Relaxed structures: P-4m2 AlInAs2(100) [zincblende (110)] on F-43m TiCoSb(110)

1 cell of AlInAs2(100) on 1 of TiCoSb(110), with [010] along [1-10]; the film is strained by −0.3% and −1.0% in the plane and +0.6% along its normal. The learned potential PET-MAD placed the film on the substrate, for up to three pairs of terminations. DFT then relaxed up to 6 Å on each side of the interface, with the rest of the substrate held and the rest of the film rigid, and the same atoms of each slab alone.

The interface (6 Al, 12 As, 11 Co, 6 In, 11 Sb and 11 Ti atoms), relaxed in r2SCAN+rVV10:
57
Lattice="4.1292 0 0 0 5.8395 0 0 0 60.48" pbc="T T F"
Sb 4.126 2.806 7.277
Co 2.061 4.296 7.624
Ti 4.128 5.751 7.59
Ti 2.066 2.919 9.435
Co 4.126 1.406 9.505
Sb 2.063 5.836 9.552
Sb 4.128 2.91 11.542
Co 2.063 4.369 11.594
Ti 0.001 5.83 11.582
Sb 2.065 0 13.618
Co 0 1.46 13.618
Ti 2.065 2.92 13.618
Ti 0 0 15.683
Sb 0 2.92 15.683
Co 2.065 4.38 15.683
Sb 2.065 0 17.747
Co 0 1.46 17.747
Ti 2.065 2.92 17.747
Ti 0 0 19.812
Sb 0 2.92 19.812
Co 2.065 4.38 19.812
Sb 2.065 0 21.876
Co 0 1.46 21.876
Ti 2.065 2.92 21.876
Sb 4.129 2.913 23.949
Co 2.064 4.375 23.928
Ti 4.129 5.83 23.926
Sb 2.064 0.014 25.959
Co 4.128 1.44 26.015
Ti 2.063 2.925 26.03
Co 2.063 4.421 27.974
Ti 4.128 5.784 28.017
Sb 4.128 2.902 28.105
As 2.062 5.701 29.954
Al 4.126 1.371 30.342
In 2.06 4.264 32.15
As 4.125 2.667 32.365
As 2.059 5.768 34.316
Al 4.124 1.267 34.388
As 4.123 2.617 36.435
In 2.057 4.216 36.434
Al 4.124 1.294 38.517
As 2.06 5.798 38.515
As 4.123 2.617 40.598
In 2.057 4.216 40.596
Al 4.124 1.294 42.679
As 2.06 5.798 42.678
As 4.123 2.617 44.761
In 2.057 4.216 44.759
Al 4.124 1.294 46.842
As 2.06 5.798 46.841
As 4.127 2.589 48.937
In 2.061 4.197 48.892
As 2.065 5.791 50.995
Al 0 1.292 51.071
In 2.059 3.777 52.61
As 4.125 2.393 53.269

The strained slab of P-4m2 AlInAs2(100) [zincblende (110)] alone (6 Al, 12 As and 6 In atoms), relaxed in r2SCAN+rVV10:
24
Lattice="4.1292 0 0 0 5.8395 0 0 0 38.4" pbc="T T F"
As 2.05 5.629 7.492
Al 4.115 0.866 8.264
In 2.051 4.23 9.748
As 4.116 2.628 9.939
As 2.051 5.744 11.928
Al 4.116 1.262 11.999
As 4.116 2.6 14.053
In 2.05 4.199 14.051
Al 4.117 1.277 16.134
As 2.053 5.781 16.133
As 4.116 2.6 18.215
In 2.05 4.199 18.214
Al 4.117 1.277 20.297
As 2.053 5.781 20.296
As 4.116 2.6 22.378
In 2.05 4.199 22.377
Al 4.117 1.277 24.46
As 2.053 5.781 24.458
In 2.054 4.18 26.51
As 4.12 2.572 26.555
As 2.058 5.773 28.612
Al 4.123 1.275 28.688
In 2.052 3.76 30.228
As 4.119 2.376 30.886

The interface (6 Al, 12 As, 11 Co, 6 In, 11 Sb and 11 Ti atoms), relaxed in r2SCAN+rVV10:
57
Lattice="4.1292 0 0 0 5.8395 0 0 0 60.48" pbc="T T F"
Sb 4.126 2.806 7.177
Co 2.061 4.296 7.524
Ti 4.128 5.751 7.49
Ti 2.066 2.919 9.335
Co 4.126 1.406 9.405
Sb 2.063 5.836 9.451
Sb 4.128 2.91 11.442
Co 2.063 4.369 11.494
Ti 0.001 5.83 11.482
Sb 2.065 0 13.518
Co 0 1.46 13.518
Ti 2.065 2.92 13.518
Ti 0 0 15.582
Sb 0 2.92 15.582
Co 2.065 4.38 15.582
Sb 2.065 0 17.647
Co 0 1.46 17.647
Ti 2.065 2.92 17.647
Ti 0 0 19.712
Sb 0 2.92 19.712
Co 2.065 4.38 19.712
Sb 2.065 0 21.776
Co 0 1.46 21.776
Ti 2.065 2.92 21.776
Sb 4.128 2.913 23.843
Co 2.064 4.377 23.834
Ti 4.129 5.831 23.832
Sb 2.063 0.016 25.879
Co 4.128 1.442 25.91
Ti 2.063 2.93 25.915
Sb 4.127 2.926 27.947
Co 2.062 4.425 27.889
Ti 4.128 5.792 27.969
As 2.061 5.53 29.967
In 4.125 1.435 30.351
Al 2.059 4.385 32.148
As 4.124 3.053 32.317
As 2.058 5.674 34.287
In 4.123 1.422 34.356
As 4.122 3.034 36.398
Al 2.057 4.369 36.4
In 4.12 1.452 38.479
As 2.056 5.693 38.481
As 4.122 3.034 40.561
Al 2.057 4.369 40.562
In 4.12 1.452 42.642
As 2.056 5.693 42.644
As 4.122 3.034 44.724
Al 2.057 4.369 44.725
In 4.12 1.452 46.805
As 2.056 5.693 46.807
As 4.123 3.002 48.919
Al 2.058 4.351 48.859
As 2.062 5.719 50.908
In 4.128 1.482 51.096
Al 2.054 3.969 52.588
As 4.121 2.893 53.345

The strained slab of P-4m2 AlInAs2(100) [zincblende (110)] alone (6 Al, 12 As and 6 In atoms), relaxed in r2SCAN+rVV10:
24
Lattice="4.1292 0 0 0 5.8395 0 0 0 38.4" pbc="T T F"
As 2.046 5.455 7.515
In 4.11 0.999 8.169
Al 2.049 4.356 9.713
As 4.113 3.014 9.782
As 2.051 5.652 11.847
In 4.116 1.422 11.886
As 4.113 3.018 13.939
Al 2.048 4.353 13.94
In 4.11 1.436 16.02
As 2.047 5.676 16.021
As 4.113 3.018 18.102
Al 2.048 4.353 18.103
In 4.11 1.436 20.183
As 2.047 5.676 20.184
As 4.113 3.018 22.265
Al 2.048 4.353 22.266
In 4.11 1.436 24.346
As 2.047 5.676 24.347
Al 2.048 4.335 26.4
As 4.114 2.986 26.459
As 2.053 5.703 28.449
In 4.119 1.466 28.637
Al 2.044 3.953 30.129
As 4.111 2.877 30.885
